Relaxed structures from a DFT study of Si in place of Ga at the 180° domain wall on (21-30) in wurtzite GaN

They can include metastable forms and reference structures, such as a clean host or a free molecule. Learned potentials proposed many of the starting structures, and made any amorphous part.

The defect with the wall at one place (Ga107N108Si, charge +1), relaxed in r2SCAN+rVV10:
216
Lattice="10.3488 0 0 0 8.4054 0 -0.0001 2.9988 28.1843" pbc="T T T"
N 2.781 0.242 0.391
N 7.955 0.242 0.389
Ga 4.756 0.26 0.397
Ga 9.931 0.259 0.397
N 0.192 2.031 0.745
Ga 2.169 2.012 0.744
N 5.367 2.031 0.743
Ga 7.344 2.013 0.743
N 2.775 5.655 1.444
N 7.95 5.655 1.443
Ga 4.755 5.661 1.451
Ga 9.93 5.66 1.454
Ga 2.147 7.442 1.748
Ga 7.322 7.442 1.746
N 0.207 7.452 1.764
N 5.382 7.452 1.762
Ga 4.732 2.649 2.448
N 2.79 2.65 2.459
N 7.965 2.649 2.458
Ga 9.907 2.649 2.451
N 0.203 4.442 2.814
Ga 2.147 4.446 2.796
N 5.378 4.442 2.808
Ga 7.322 4.446 2.794
N 2.785 8.051 3.494
Ga 4.732 8.055 3.494
N 7.96 8.051 3.492
Ga 9.907 8.055 3.497
N 0.198 1.449 3.849
Ga 2.147 1.444 3.841
N 5.372 1.448 3.844
Ga 7.321 1.444 3.839
N 2.784 5.045 4.542
Ga 4.732 5.046 4.536
N 7.96 5.045 4.54
Ga 9.907 5.046 4.544
N 0.198 6.849 4.886
Ga 2.148 6.849 4.873
N 5.372 6.848 4.88
Ga 7.322 6.848 4.871
N 2.784 2.047 5.581
Ga 4.733 2.046 5.57
N 7.959 2.046 5.579
Ga 9.908 2.047 5.577
N 0.196 3.848 5.945
Ga 2.146 3.847 5.923
N 5.371 3.847 5.928
Ga 7.321 3.846 5.918
N 2.783 7.449 6.618
Ga 4.733 7.448 6.607
N 7.958 7.447 6.615
Ga 9.907 7.449 6.613
N 0.195 0.846 6.976
Ga 2.145 0.844 6.958
N 5.37 0.843 6.964
Ga 7.319 0.842 6.954
N 2.779 4.447 7.672
Ga 4.732 4.447 7.653
N 7.958 4.445 7.665
Ga 9.907 4.448 7.674
N 5.369 6.249 8.003
Ga 7.317 6.248 7.989
N 0.195 6.256 8.018
Ga 2.142 6.252 7.993
N 2.781 1.442 8.704
Ga 4.731 1.445 8.685
N 7.954 1.439 8.699
Ga 9.9 1.447 8.697
Ga 2.139 3.238 9.038
N 5.364 3.244 9.049
Ga 7.312 3.237 9.029
N 0.192 3.24 9.089
Ga 4.732 6.848 9.73
N 2.786 6.859 9.739
N 7.961 6.853 9.734
Ga 9.902 6.859 9.743
N 5.37 8.644 10.082
Ga 7.313 8.643 10.078
N 0.198 8.666 10.113
Ga 2.141 8.651 10.084
N 2.777 3.84 10.797
Ga 4.726 3.85 10.777
N 7.961 3.836 10.779
Ga 9.889 3.861 10.806
N 0.182 5.637 11.099
Ga 2.165 5.64 11.075
N 5.356 5.635 11.092
Ga 7.333 5.629 11.07
N 2.759 9.273 11.811
Ga 4.748 9.276 11.782
N 7.951 9.26 11.797
Ga 9.915 9.277 11.817
Ga 2.163 2.631 12.141
N 5.347 2.641 12.14
Ga 7.32 2.62 12.12
N 0.144 2.685 12.297
Ga 0.262 6.239 12.925
N 2.228 6.243 12.931
Ga 5.428 6.25 12.927
N 7.418 6.226 12.927
Ga 2.851 8.01 13.282
N 4.825 8.025 13.271
Ga 8.004 8.003 13.275
N 9.985 8 13.286
N 7.398 3.246 13.956
Si 0.307 3.252 13.972
N 2.092 3.269 14.018
Ga 5.431 3.253 13.977
N 10.038 4.886 14.255
N 4.786 5.033 14.286
Ga 8.047 5.008 14.266
Ga 2.857 5.055 14.295
Ga 0.295 8.655 14.96
N 2.227 8.658 14.987
Ga 5.458 8.655 14.977
N 7.41 8.666 14.982
N 10.044 2.138 15.201
Ga 2.858 2.04 15.349
N 4.791 2.044 15.32
Ga 8.047 2.058 15.298
Ga 0.293 5.642 16.029
Ga 5.465 5.647 16.02
N 7.424 5.642 15.994
N 2.231 5.653 16.024
N 9.995 7.452 16.334
N 4.827 7.447 16.359
Ga 8.041 7.446 16.366
Ga 2.879 7.45 16.38
N 7.422 2.64 17.035
N 2.232 2.65 17.065
Ga 5.464 2.644 17.061
Ga 0.294 2.667 17.057
N 4.829 4.446 17.397
Ga 8.04 4.447 17.405
Ga 2.88 4.451 17.417
N 9.991 4.453 17.394
Ga 0.287 8.044 18.093
N 2.234 8.05 18.096
Ga 5.46 8.046 18.104
N 7.41 8.044 18.09
N 4.824 9.85 18.436
Ga 8.042 9.847 18.441
N 9.995 9.852 18.402
Ga 2.875 9.849 18.458
Ga 0.285 5.05 19.146
N 2.234 5.047 19.136
Ga 5.459 5.047 19.146
N 7.408 5.045 19.129
Ga 2.872 6.848 19.495
N 4.82 6.847 19.481
Ga 8.044 6.846 19.49
N 9.994 6.851 19.473
Ga 0.282 10.449 20.171
N 2.23 10.449 20.175
Ga 5.458 10.449 20.184
N 7.409 10.447 20.166
Ga 2.87 3.845 20.532
N 4.819 3.844 20.52
Ga 8.043 3.844 20.526
N 9.993 3.844 20.513
Ga 0.282 7.448 21.221
N 2.23 7.448 21.217
Ga 5.456 7.447 21.226
N 7.405 7.446 21.213
Ga 2.868 9.248 21.573
N 4.818 9.249 21.562
Ga 8.042 9.248 21.567
N 9.992 9.251 21.551
Ga 0.28 4.443 22.261
N 2.229 4.445 22.255
Ga 5.455 4.444 22.264
N 7.404 4.444 22.251
Ga 2.868 6.245 22.611
N 4.817 6.245 22.603
Ga 8.042 6.245 22.609
N 9.991 6.246 22.598
Ga 0.278 9.849 23.302
N 2.228 9.848 23.299
Ga 5.453 9.848 23.307
N 7.404 9.847 23.296
Ga 2.869 3.244 23.646
N 4.816 3.246 23.643
Ga 8.043 3.244 23.644
N 9.99 3.246 23.64
Ga 0.28 6.847 24.34
N 2.228 6.843 24.338
Ga 5.454 6.848 24.342
N 7.403 6.843 24.336
Ga 2.868 8.642 24.687
N 4.816 8.646 24.688
Ga 8.043 8.642 24.684
N 9.991 8.647 24.684
Ga 0.279 3.844 25.386
N 2.223 3.849 25.374
Ga 5.454 3.845 25.387
N 7.398 3.849 25.373
Ga 2.869 5.642 25.733
N 4.811 5.642 25.724
Ga 8.043 5.642 25.732
N 9.985 5.642 25.723
N 2.219 9.245 26.419
N 7.394 9.245 26.418
Ga 0.279 9.254 26.432
Ga 5.454 9.255 26.433
Ga 2.845 11.036 26.73
N 4.826 11.041 26.739
Ga 8.02 11.036 26.729
N 10 11.041 26.739
Ga 0.258 6.278 27.438
N 2.234 6.26 27.439
Ga 5.432 6.279 27.438
N 7.409 6.26 27.438
Ga 2.844 8.031 27.785
N 4.82 8.049 27.791
Ga 8.02 8.032 27.784
N 9.996 8.049 27.792

The defect with the wall at one place (Ga107N108Si, charge +1), relaxed in r2SCAN+rVV10:
216
Lattice="10.3488 0 0 0 8.4054 0 -0.0001 2.9988 28.1843" pbc="T T T"
N 2.78 0.242 0.391
N 7.955 0.242 0.39
Ga 4.756 0.259 0.397
Ga 9.931 0.259 0.398
N 0.192 2.031 0.745
Ga 2.169 2.012 0.744
N 5.367 2.031 0.743
Ga 7.343 2.012 0.743
N 2.775 5.655 1.443
N 7.95 5.655 1.442
Ga 4.756 5.66 1.451
Ga 9.93 5.66 1.453
Ga 2.147 7.442 1.748
Ga 7.322 7.441 1.748
N 0.207 7.451 1.764
N 5.382 7.451 1.762
Ga 4.733 2.648 2.448
N 2.79 2.649 2.459
N 7.965 2.649 2.458
Ga 9.907 2.648 2.451
N 0.204 4.442 2.813
Ga 2.148 4.446 2.795
N 5.379 4.442 2.807
Ga 7.323 4.446 2.794
N 7.96 8.05 3.494
N 2.786 8.05 3.494
Ga 4.733 8.054 3.494
Ga 9.907 8.054 3.497
N 0.199 1.448 3.849
Ga 2.148 1.443 3.841
N 5.374 1.448 3.844
Ga 7.323 1.443 3.839
N 2.785 5.045 4.541
Ga 4.734 5.046 4.535
N 7.961 5.045 4.539
Ga 9.908 5.046 4.543
N 0.199 6.849 4.887
Ga 2.15 6.849 4.874
N 5.374 6.848 4.882
Ga 7.324 6.848 4.874
N 2.785 2.046 5.581
Ga 4.736 2.045 5.571
N 7.961 2.045 5.58
Ga 9.909 2.046 5.578
N 0.198 3.847 5.943
Ga 2.148 3.847 5.92
N 5.373 3.846 5.926
Ga 7.323 3.846 5.917
N 2.786 7.448 6.619
Ga 4.736 7.448 6.609
N 7.96 7.447 6.619
Ga 9.909 7.449 6.613
N 0.198 0.846 6.978
Ga 2.148 0.844 6.958
N 5.372 0.843 6.966
Ga 7.321 0.842 6.955
Ga 4.734 4.445 7.65
N 2.783 4.446 7.668
N 7.961 4.445 7.662
Ga 9.909 4.447 7.67
N 5.373 6.246 8.005
Ga 7.322 6.246 7.996
N 0.198 6.253 8.018
Ga 2.147 6.25 7.997
N 2.784 1.444 8.705
Ga 4.735 1.442 8.692
N 7.956 1.442 8.702
Ga 9.905 1.444 8.701
Ga 2.144 3.243 9.036
N 5.368 3.245 9.046
Ga 7.316 3.243 9.029
N 0.195 3.241 9.085
N 2.785 6.849 9.742
Ga 4.737 6.847 9.727
N 7.959 6.842 9.745
Ga 9.906 6.861 9.736
Ga 2.144 8.647 10.075
N 5.368 8.645 10.089
Ga 7.315 8.64 10.07
N 0.195 8.669 10.12
N 2.778 3.846 10.792
Ga 4.731 3.842 10.771
N 7.962 3.843 10.777
Ga 9.895 3.851 10.8
N 0.205 5.637 11.119
Ga 2.145 5.648 11.115
N 5.377 5.637 11.123
Ga 7.32 5.639 11.124
Ga 4.732 9.247 11.821
N 7.966 9.242 11.817
N 2.782 9.258 11.83
Ga 9.894 9.249 11.854
Ga 2.166 2.633 12.128
N 5.344 2.63 12.13
Ga 7.32 2.621 12.106
N 0.143 2.679 12.29
N 7.979 6.248 12.845
N 2.771 6.257 12.832
Ga 4.749 6.272 12.824
Ga 9.941 6.254 12.818
N 0.192 8.024 13.19
Ga 2.172 8.027 13.176
N 5.372 8.038 13.181
Ga 7.347 8.023 13.173
N 7.393 3.238 13.946
Si 0.308 3.258 13.963
N 2.091 3.261 14.007
Ga 5.428 3.255 13.963
N 10.051 4.875 14.27
Ga 2.833 5.03 14.328
N 4.795 5.013 14.311
Ga 8.016 4.986 14.303
Ga 0.268 8.674 15.008
N 2.238 8.664 15.012
Ga 5.437 8.665 15.019
N 7.431 8.671 15.004
N 10.039 2.145 15.198
Ga 2.86 2.034 15.343
N 4.789 2.05 15.317
Ga 8.047 2.053 15.293
Ga 0.286 5.639 16.013
Ga 5.46 5.645 16.013
N 7.413 5.646 16.001
N 2.219 5.658 16.027
N 9.985 7.444 16.335
N 4.818 7.44 16.363
Ga 8.037 7.449 16.36
Ga 2.874 7.453 16.371
N 7.42 2.644 17.032
Ga 5.462 2.65 17.061
Ga 0.293 2.674 17.057
N 2.23 2.654 17.061
N 4.824 4.449 17.4
Ga 8.038 4.447 17.411
Ga 2.877 4.451 17.42
N 9.987 4.458 17.394
Ga 0.286 8.043 18.096
N 2.232 8.049 18.096
Ga 5.458 8.046 18.108
N 7.407 8.043 18.089
Ga 8.039 9.847 18.437
N 4.821 9.851 18.433
N 9.992 9.852 18.397
Ga 2.87 9.849 18.453
N 2.23 5.049 19.136
Ga 5.455 5.048 19.147
N 7.404 5.046 19.131
Ga 0.282 5.051 19.144
N 4.817 6.848 19.483
Ga 8.041 6.848 19.49
Ga 2.868 6.85 19.494
N 9.991 6.852 19.473
Ga 0.279 10.449 20.168
N 2.228 10.449 20.172
Ga 5.455 10.449 20.182
N 7.406 10.448 20.164
Ga 2.867 3.845 20.532
N 4.816 3.844 20.52
Ga 8.041 3.844 20.527
N 9.991 3.844 20.512
Ga 0.28 7.449 21.222
N 2.228 7.448 21.217
Ga 5.453 7.448 21.227
N 7.403 7.447 21.214
N 9.99 9.252 21.55
Ga 2.865 9.249 21.571
N 4.816 9.25 21.561
Ga 8.04 9.249 21.566
Ga 0.278 4.443 22.26
N 2.227 4.445 22.255
Ga 5.453 4.444 22.264
N 7.402 4.444 22.252
Ga 2.865 6.246 22.611
N 4.815 6.245 22.603
Ga 8.04 6.245 22.609
N 9.989 6.245 22.598
Ga 0.276 9.849 23.301
N 2.227 9.848 23.298
Ga 5.451 9.848 23.306
N 7.402 9.848 23.295
Ga 2.867 3.244 23.646
N 4.815 3.246 23.643
Ga 8.041 3.244 23.644
N 9.989 3.246 23.64
Ga 0.278 6.847 24.34
N 2.227 6.843 24.338
Ga 5.453 6.847 24.342
N 7.402 6.843 24.336
Ga 2.867 8.643 24.686
N 4.815 8.646 24.687
Ga 8.042 8.642 24.684
N 9.989 8.647 24.683
Ga 0.278 3.844 25.386
N 2.222 3.849 25.375
Ga 5.453 3.844 25.387
N 7.397 3.849 25.373
Ga 2.868 5.642 25.733
N 4.81 5.641 25.724
Ga 8.042 5.642 25.732
N 9.985 5.642 25.723
N 2.218 9.245 26.419
N 7.394 9.245 26.418
Ga 0.279 9.254 26.431
Ga 5.454 9.255 26.433
Ga 2.845 11.036 26.73
N 4.825 11.041 26.739
Ga 8.02 11.036 26.729
N 10 11.041 26.738
Ga 0.257 6.278 27.438
N 2.234 6.26 27.439
Ga 5.432 6.279 27.438
N 7.409 6.26 27.439
Ga 2.844 8.032 27.784
N 4.82 8.049 27.791
Ga 8.02 8.032 27.783
N 9.995 8.049 27.791

The defect with the wall at one place (Ga107N108Si, charge +1), relaxed in r2SCAN+rVV10:
216
Lattice="10.3488 0 0 0 8.4054 0 -0.0001 2.9988 28.1843" pbc="T T T"
N 2.782 0.242 0.393
N 7.957 0.242 0.392
Ga 4.757 0.259 0.399
Ga 9.932 0.259 0.4
N 0.194 2.031 0.746
Ga 2.17 2.012 0.745
N 5.368 2.031 0.745
Ga 7.345 2.013 0.745
N 2.776 5.655 1.446
N 7.952 5.655 1.444
Ga 4.757 5.66 1.454
Ga 9.931 5.66 1.455
Ga 7.323 7.442 1.75
Ga 2.148 7.441 1.75
N 0.209 7.451 1.766
N 5.383 7.451 1.764
N 2.792 2.649 2.46
Ga 4.734 2.648 2.45
N 7.966 2.649 2.459
Ga 9.909 2.648 2.452
N 0.205 4.441 2.814
Ga 2.149 4.446 2.798
N 5.38 4.441 2.81
Ga 7.324 4.446 2.796
N 2.787 8.05 3.497
N 7.962 8.05 3.495
Ga 4.735 8.054 3.497
Ga 9.909 8.054 3.499
N 0.2 1.448 3.85
Ga 2.149 1.443 3.842
N 5.375 1.447 3.846
Ga 7.324 1.443 3.84
N 2.787 5.043 4.544
Ga 4.735 5.045 4.539
N 7.962 5.044 4.541
Ga 9.91 5.045 4.544
N 0.201 6.848 4.889
Ga 2.151 6.847 4.877
N 5.375 6.847 4.884
Ga 7.325 6.848 4.875
N 2.787 2.045 5.582
Ga 4.737 2.045 5.573
N 7.962 2.046 5.58
Ga 9.911 2.045 5.578
N 0.2 3.846 5.944
Ga 2.15 3.845 5.924
N 5.375 3.845 5.932
Ga 7.324 3.847 5.92
N 2.787 7.445 6.622
Ga 4.737 7.446 6.612
N 7.962 7.447 6.619
Ga 9.911 7.448 6.616
N 0.199 0.844 6.976
Ga 2.15 0.842 6.958
N 5.374 0.842 6.967
Ga 7.323 0.843 6.955
N 2.784 4.443 7.671
Ga 4.735 4.445 7.656
N 7.963 4.446 7.664
Ga 9.912 4.446 7.67
Ga 2.149 6.247 8.001
N 5.374 6.247 8.01
Ga 7.323 6.248 7.996
N 0.199 6.252 8.021
N 2.786 1.44 8.702
Ga 4.735 1.44 8.691
N 7.959 1.444 8.699
Ga 9.907 1.442 8.699
Ga 2.151 3.238 9.045
Ga 7.319 3.244 9.032
N 0.2 3.238 9.083
N 5.37 3.242 9.054
N 2.785 6.846 9.749
Ga 4.736 6.846 9.735
N 7.962 6.85 9.744
Ga 9.912 6.856 9.744
Ga 2.149 8.649 10.078
N 5.37 8.649 10.091
Ga 7.317 8.649 10.069
N 0.199 8.668 10.114
N 2.773 3.825 10.8
Ga 4.732 3.838 10.778
N 7.964 3.846 10.775
Ga 9.902 3.855 10.789
N 0.204 5.64 11.133
Ga 2.152 5.635 11.115
N 5.367 5.638 11.129
Ga 7.312 5.644 11.107
Ga 4.736 9.247 11.822
Ga 9.904 9.232 11.847
N 2.782 9.259 11.824
N 7.971 9.257 11.814
Ga 7.333 2.642 12.14
Ga 2.142 2.64 12.197
N 5.402 2.636 12.174
N 0.149 2.677 12.325
N 7.978 6.248 12.847
N 2.788 6.224 12.868
Ga 4.737 6.239 12.867
Ga 9.908 6.225 12.857
N 0.197 8.005 13.183
Ga 2.184 8.022 13.165
N 5.362 8.029 13.176
Ga 7.34 8.035 13.152
N 8.102 3.293 13.836
N 2.802 3.249 13.883
Ga 4.766 3.27 13.873
Si 9.886 3.271 13.878
N 0.143 4.885 14.2
Ga 2.176 4.999 14.217
N 5.402 5.029 14.217
Ga 7.364 5.052 14.211
Ga 0.276 8.682 14.992
N 2.24 8.652 15.002
Ga 5.44 8.657 15.012
N 7.428 8.666 14.989
N 10.044 2.127 15.23
Ga 2.873 2.002 15.369
N 4.845 2.024 15.356
Ga 8.023 2.021 15.35
N 2.214 5.652 16.03
N 7.431 5.661 16.044
Ga 0.249 5.654 16.058
Ga 5.448 5.655 16.065
N 9.987 7.463 16.336
Ga 2.87 7.436 16.358
N 4.811 7.441 16.364
Ga 8.046 7.452 16.36
Ga 0.299 2.673 17.045
N 7.415 2.658 17.044
N 2.231 2.65 17.058
Ga 5.463 2.648 17.067
Ga 2.869 4.449 17.404
N 4.813 4.441 17.406
N 9.986 4.448 17.405
Ga 8.043 4.456 17.415
N 2.235 8.047 18.089
Ga 0.291 8.052 18.099
Ga 5.458 8.052 18.111
N 7.407 8.054 18.089
N 4.822 9.852 18.444
Ga 8.045 9.85 18.449
N 9.996 9.859 18.4
Ga 2.873 9.846 18.455
N 2.232 5.047 19.132
N 7.403 5.048 19.137
Ga 5.454 5.048 19.154
Ga 0.287 5.052 19.152
Ga 2.869 6.849 19.49
N 4.818 6.849 19.483
Ga 8.04 6.852 19.489
N 9.992 6.854 19.472
N 2.229 10.449 20.173
Ga 0.281 10.452 20.17
Ga 5.456 10.45 20.189
N 7.407 10.452 20.169
Ga 2.868 3.846 20.53
N 4.816 3.845 20.524
Ga 8.042 3.849 20.532
N 9.992 3.846 20.517
N 2.229 7.448 21.215
Ga 5.454 7.449 21.228
N 7.404 7.449 21.215
Ga 0.281 7.45 21.222
Ga 2.866 9.249 21.572
N 4.816 9.25 21.566
Ga 8.042 9.251 21.57
N 9.991 9.254 21.551
Ga 0.28 4.445 22.264
N 2.229 4.445 22.255
Ga 5.454 4.445 22.268
N 7.403 4.446 22.256
Ga 2.867 6.247 22.611
N 4.816 6.247 22.605
Ga 8.041 6.248 22.61
N 9.991 6.248 22.599
Ga 0.278 9.85 23.303
N 2.228 9.848 23.299
Ga 5.452 9.849 23.31
N 7.404 9.849 23.298
Ga 2.868 3.245 23.647
N 4.816 3.246 23.646
Ga 8.043 3.246 23.647
N 9.99 3.247 23.643
Ga 0.28 6.848 24.341
N 2.228 6.844 24.339
Ga 5.454 6.848 24.345
N 7.403 6.844 24.338
Ga 2.868 8.643 24.688
N 4.816 8.647 24.691
Ga 8.043 8.643 24.687
N 9.991 8.648 24.685
Ga 0.28 3.845 25.388
N 2.223 3.849 25.376
Ga 5.454 3.845 25.39
N 7.398 3.85 25.376
Ga 2.869 5.643 25.735
N 4.811 5.642 25.726
Ga 8.043 5.643 25.734
N 9.986 5.643 25.724
N 2.22 9.245 26.421
N 7.395 9.245 26.42
Ga 0.28 9.255 26.434
Ga 5.455 9.255 26.436
Ga 2.846 11.036 26.732
N 4.826 11.041 26.742
Ga 8.021 11.036 26.732
N 10.001 11.042 26.741
Ga 0.259 6.279 27.439
N 2.235 6.26 27.441
Ga 5.433 6.279 27.44
N 7.41 6.26 27.44
Ga 2.846 8.032 27.786
N 4.821 8.049 27.794
Ga 8.021 8.032 27.786
N 9.996 8.049 27.793

The defect with the wall at one place (Ga107N108Si, charge +1), relaxed in r2SCAN+rVV10:
216
Lattice="10.3488 0 0 0 8.4054 0 -0.0001 2.9988 28.1843" pbc="T T T"
N 2.781 0.242 0.392
N 7.957 0.243 0.393
Ga 4.757 0.259 0.398
Ga 9.932 0.259 0.399
N 0.194 2.031 0.746
Ga 2.17 2.013 0.745
N 5.369 2.03 0.745
Ga 7.345 2.013 0.746
N 2.777 5.655 1.445
N 7.953 5.656 1.446
Ga 4.758 5.66 1.453
Ga 9.932 5.66 1.455
Ga 2.15 7.442 1.75
Ga 7.324 7.442 1.75
N 0.21 7.452 1.766
N 5.385 7.451 1.763
Ga 4.736 2.649 2.45
N 2.793 2.65 2.46
N 7.968 2.65 2.46
Ga 9.91 2.649 2.453
N 0.207 4.442 2.814
Ga 2.151 4.446 2.797
N 5.382 4.442 2.809
Ga 7.326 4.447 2.797
N 2.789 8.051 3.495
Ga 4.737 8.054 3.496
N 7.964 8.051 3.495
Ga 9.911 8.055 3.499
Ga 2.152 1.444 3.841
N 5.378 1.448 3.845
Ga 7.327 1.444 3.841
N 0.203 1.449 3.85
N 2.79 5.045 4.542
Ga 4.738 5.047 4.538
N 7.965 5.045 4.542
Ga 9.913 5.046 4.544
N 0.204 6.849 4.888
Ga 2.155 6.848 4.875
N 5.378 6.848 4.883
Ga 7.329 6.848 4.875
N 2.791 2.046 5.581
Ga 4.74 2.046 5.572
N 7.966 2.046 5.581
Ga 9.915 2.046 5.578
N 0.204 3.847 5.943
Ga 2.154 3.847 5.923
N 5.379 3.847 5.931
Ga 7.329 3.847 5.922
N 2.791 7.448 6.62
Ga 4.741 7.449 6.61
N 7.966 7.448 6.62
Ga 9.915 7.45 6.614
N 0.204 0.846 6.977
Ga 2.154 0.844 6.958
N 5.379 0.844 6.967
Ga 7.327 0.844 6.957
N 2.789 4.446 7.669
Ga 4.74 4.447 7.655
N 7.968 4.446 7.668
Ga 9.916 4.448 7.67
Ga 2.154 6.249 7.997
N 5.379 6.248 8.006
Ga 7.328 6.249 7.996
N 0.204 6.253 8.018
N 2.792 1.443 8.702
Ga 4.741 1.444 8.69
N 7.964 1.445 8.703
Ga 9.912 1.446 8.699
Ga 2.157 3.242 9.043
Ga 7.325 3.244 9.038
N 0.205 3.241 9.082
N 5.376 3.245 9.053
Ga 4.741 6.848 9.729
N 7.968 6.85 9.743
N 2.791 6.85 9.743
Ga 9.916 6.857 9.739
N 5.376 8.649 10.09
Ga 7.325 8.649 10.077
N 0.205 8.667 10.113
Ga 2.157 8.652 10.079
N 2.783 3.835 10.796
Ga 4.745 3.84 10.78
N 7.969 3.847 10.787
Ga 9.909 3.857 10.792
N 0.211 5.646 11.129
Ga 2.159 5.646 11.112
N 5.375 5.645 11.123
Ga 7.32 5.649 11.112
N 7.97 9.243 11.824
Ga 9.908 9.235 11.837
N 2.782 9.255 11.825
Ga 4.743 9.251 11.813
Ga 7.346 2.635 12.149
Ga 2.155 2.643 12.177
N 5.405 2.641 12.174
N 0.154 2.683 12.314
N 2.792 6.241 12.861
Ga 4.747 6.236 12.859
Ga 9.912 6.222 12.85
N 7.978 6.251 12.853
N 0.217 8.012 13.21
Ga 2.162 8.039 13.206
N 5.376 8.037 13.2
Ga 7.317 8.042 13.205
N 2.824 3.242 13.895
Ga 4.759 3.248 13.902
N 8.136 3.246 13.896
Si 9.917 3.248 13.901
N 0.149 4.886 14.187
Ga 2.186 5.015 14.199
N 5.406 5.022 14.203
Ga 7.378 5.038 14.208
N 2.772 8.676 14.913
Ga 4.763 8.684 14.91
N 7.968 8.67 14.903
Ga 9.93 8.693 14.888
N 0.152 2.145 15.146
Ga 2.184 2.042 15.244
N 5.407 2.046 15.247
Ga 7.375 2.031 15.265
Ga 0.25 5.649 16.047
N 2.211 5.643 16.018
N 7.424 5.649 16.041
Ga 5.446 5.659 16.048
Ga 2.843 7.412 16.394
N 4.817 7.425 16.383
Ga 8.027 7.422 16.399
N 10.011 7.439 16.361
N 2.212 2.647 17.069
Ga 0.246 2.678 17.091
Ga 5.443 2.659 17.103
N 7.423 2.661 17.088
Ga 2.859 4.438 17.394
N 4.798 4.446 17.396
Ga 8.037 4.447 17.417
N 9.975 4.457 17.405
Ga 0.284 8.046 18.097
N 2.222 8.047 18.096
Ga 5.451 8.049 18.1
N 7.396 8.054 18.097
Ga 2.86 9.846 18.441
N 4.804 9.846 18.438
N 9.983 9.845 18.417
Ga 8.037 9.849 18.451
N 2.226 5.045 19.125
Ga 5.447 5.051 19.149
N 7.394 5.051 19.139
Ga 0.28 5.055 19.155
Ga 2.865 6.844 19.494
Ga 8.034 6.849 19.497
N 4.812 6.851 19.483
N 9.984 6.853 19.478
Ga 0.276 10.449 20.179
N 2.223 10.446 20.168
Ga 5.449 10.448 20.188
N 7.398 10.447 20.176
Ga 2.86 3.843 20.525
N 4.81 3.844 20.519
Ga 8.033 3.845 20.531
N 9.984 3.844 20.515
Ga 0.274 7.449 21.225
N 2.223 7.446 21.215
Ga 5.448 7.448 21.227
N 7.398 7.449 21.219
Ga 2.86 9.248 21.57
N 4.81 9.249 21.564
Ga 8.035 9.25 21.574
N 9.985 9.251 21.557
Ga 0.274 4.443 22.263
N 2.223 4.444 22.252
Ga 5.448 4.444 22.265
N 7.397 4.445 22.257
Ga 2.861 6.245 22.611
N 4.81 6.245 22.605
Ga 8.035 6.246 22.613
N 9.985 6.246 22.602
Ga 0.273 9.849 23.306
N 2.223 9.847 23.298
Ga 5.447 9.848 23.309
N 7.398 9.848 23.302
Ga 2.863 3.244 23.645
N 4.811 3.246 23.644
Ga 8.038 3.245 23.648
N 9.986 3.246 23.643
Ga 0.276 6.847 24.343
N 2.224 6.843 24.338
Ga 5.45 6.847 24.344
N 7.399 6.843 24.34
Ga 2.865 8.642 24.686
N 4.812 8.646 24.69
Ga 8.039 8.642 24.689
N 9.987 8.646 24.687
Ga 0.276 3.844 25.388
N 2.22 3.849 25.375
Ga 5.451 3.844 25.389
N 7.394 3.849 25.377
Ga 2.866 5.642 25.734
N 4.808 5.641 25.726
Ga 8.04 5.643 25.735
N 9.983 5.642 25.725
N 2.217 9.245 26.42
N 7.392 9.245 26.422
Ga 0.278 9.254 26.434
Ga 5.452 9.254 26.435
Ga 2.844 11.036 26.731
N 4.824 11.041 26.74
Ga 8.019 11.036 26.733
N 9.999 11.041 26.741
Ga 0.257 6.278 27.44
N 2.233 6.26 27.44
Ga 5.432 6.278 27.44
N 7.408 6.261 27.441
Ga 2.844 8.032 27.786
N 4.82 8.048 27.793
Ga 8.02 8.032 27.787
N 9.995 8.049 27.794
